Relaxed structures: Pnma GdAlO3(100) on Fm-3m K2Se(110)

1 cell of GdAlO3(100) on 1 of K2Se(110), with [001] along [1-10]; the film is strained by +3.5% and +3.1% in the plane and −1.8% along its normal. The learned potential PET-MAD placed the film on the substrate, for up to three pairs of terminations. DFT then relaxed up to 6 Å on each side of the interface, with the rest of the substrate held and the rest of the film rigid, and the same atoms of each slab alone.

The interface (14 Al, 14 Gd, 14 K, 42 O and 7 Se atoms), relaxed in r2SCAN+rVV10:
91
Lattice="5.3996 0 0 0 7.6361 0 0 0 50.4" pbc="T T F"
K 2.695 1.771 7.314
K 2.695 5.866 7.31
Se 5.392 7.634 7.452
Se 2.693 3.818 9.909
K 5.395 1.921 10.024
K 5.396 5.715 10.028
Se 0 0 12.675
K 2.7 1.909 12.675
K 2.7 5.727 12.675
K 0 1.909 15.375
Se 2.7 3.818 15.375
K 0 5.727 15.375
Se 0 0 18.075
K 2.7 1.909 18.075
K 2.7 5.727 18.075
Se 2.709 3.814 20.715
K 0.009 1.907 20.78
K 0.009 5.723 20.778
K 2.72 1.892 23.369
K 2.718 5.722 23.375
Se 0.032 7.63 23.534
O 3.439 2.104 25.757
O 3.439 5.551 25.761
Gd 4.427 0.008 26.315
O 1.384 3.828 26.624
O 2.205 0.01 26.834
Al 1.976 2.002 26.827
Al 1.976 5.653 26.828
Gd 4.497 3.827 26.868
O 0.3 1.612 27.67
O 0.299 6.043 27.67
O 2.991 2.252 28.296
O 2.99 5.405 28.297
Gd 1.827 0.01 29.125
O 5 3.828 29.221
Al 4.563 1.903 29.277
Al 4.563 5.753 29.277
O 4.16 0.01 29.379
Gd 1.887 3.828 29.529
O 0.691 1.605 30.408
O 0.692 6.05 30.407
O 3.402 2.251 30.767
O 3.403 5.404 30.768
Gd 4.656 0.01 31.769
O 1.413 3.828 31.835
O 2.356 0.009 31.931
Al 1.884 1.919 31.884
Al 1.884 5.736 31.884
Gd 4.513 3.828 32
O 0.437 1.529 33.084
O 0.434 6.126 33.08
O 3.136 2.309 33.276
O 3.135 5.348 33.278
Gd 1.813 0.009 34.361
O 5.056 3.828 34.426
O 4.113 0.009 34.522
Al 4.585 1.919 34.475
Al 4.584 5.736 34.475
Gd 1.956 3.828 34.591
O 0.632 1.529 35.674
O 0.635 6.127 35.671
O 3.333 2.309 35.866
O 3.334 5.348 35.87
Gd 4.656 0.01 36.951
O 1.413 3.828 37.017
O 2.356 0.009 37.113
Al 1.884 1.919 37.066
Al 1.884 5.736 37.066
Gd 4.513 3.828 37.182
O 0.346 1.568 38.164
O 0.343 6.085 38.16
O 3.085 2.26 38.523
O 3.083 5.395 38.525
Gd 1.877 0.009 39.422
O 5.041 3.827 39.63
O 4.139 0.009 39.722
Al 4.607 1.899 39.662
Al 4.607 5.755 39.663
Gd 2.013 3.828 39.835
O 0.792 1.562 40.628
O 0.795 6.088 40.624
O 3.45 2.215 41.232
O 3.45 5.437 41.232
Gd 4.652 0.014 42.134
Al 1.768 1.811 42.131
O 1.622 3.825 42.082
Al 1.769 5.845 42.13
O 2.367 0.01 42.335
Gd 4.844 3.83 42.336
O 0.223 1.808 43.113
O 0.225 5.848 43.11

The strained slab of Pnma GdAlO3(100) alone (14 Al, 14 Gd and 42 O atoms), relaxed in r2SCAN+rVV10:
70
Lattice="5.3996 0 0 0 7.6361 0 0 0 30.72" pbc="T T F"
O 3.546 2.028 6.695
O 3.546 5.63 6.695
Gd 4.35 0.011 7.494
O 1.45 3.828 7.505
O 2.134 0.011 7.719
Al 2.023 2.024 7.689
Gd 4.531 3.829 7.682
Al 2.023 5.634 7.689
O 0.359 1.653 8.61
O 0.359 6.005 8.609
O 3.017 2.249 9.179
O 3.017 5.409 9.179
Gd 1.791 0.011 10.009
O 5.007 3.828 10.13
O 4.17 0.01 10.155
Al 4.579 1.94 10.17
Al 4.579 5.718 10.17
Gd 1.896 3.829 10.388
O 0.678 1.593 11.316
O 0.679 6.063 11.314
O 3.405 2.242 11.652
O 3.405 5.415 11.652
Gd 4.663 0.01 12.655
O 1.42 3.828 12.721
O 2.363 0.01 12.817
Al 1.891 1.919 12.77
Al 1.891 5.737 12.77
Gd 4.519 3.828 12.886
O 0.444 1.53 13.97
O 0.441 6.127 13.966
O 3.143 2.31 14.162
O 3.142 5.349 14.163
Gd 1.82 0.01 15.246
O 5.063 3.828 15.312
O 4.12 0.01 15.408
Al 4.591 1.92 15.36
Al 4.591 5.736 15.361
Gd 1.963 3.829 15.477
O 0.639 1.53 16.56
O 0.642 6.128 16.557
O 3.34 2.309 16.752
O 3.341 5.349 16.756
Gd 4.663 0.01 17.837
O 1.42 3.828 17.903
O 2.363 0.01 17.999
Al 1.891 1.919 17.952
Al 1.891 5.737 17.952
Gd 4.519 3.828 18.068
O 0.352 1.569 19.049
O 0.35 6.085 19.046
O 3.092 2.261 19.409
O 3.09 5.395 19.41
Gd 1.884 0.01 20.307
Al 4.614 1.9 20.548
O 5.048 3.828 20.516
Al 4.614 5.755 20.549
O 4.146 0.009 20.607
Gd 2.02 3.829 20.72
O 0.799 1.562 21.514
O 0.802 6.089 21.51
O 3.457 2.215 22.118
O 3.457 5.438 22.118
Gd 4.659 0.014 23.02
Al 1.774 1.812 23.017
O 1.629 3.826 22.968
Al 1.776 5.846 23.015
O 2.374 0.01 23.221
Gd 4.851 3.83 23.222
O 0.23 1.808 23.998
O 0.232 5.849 23.996
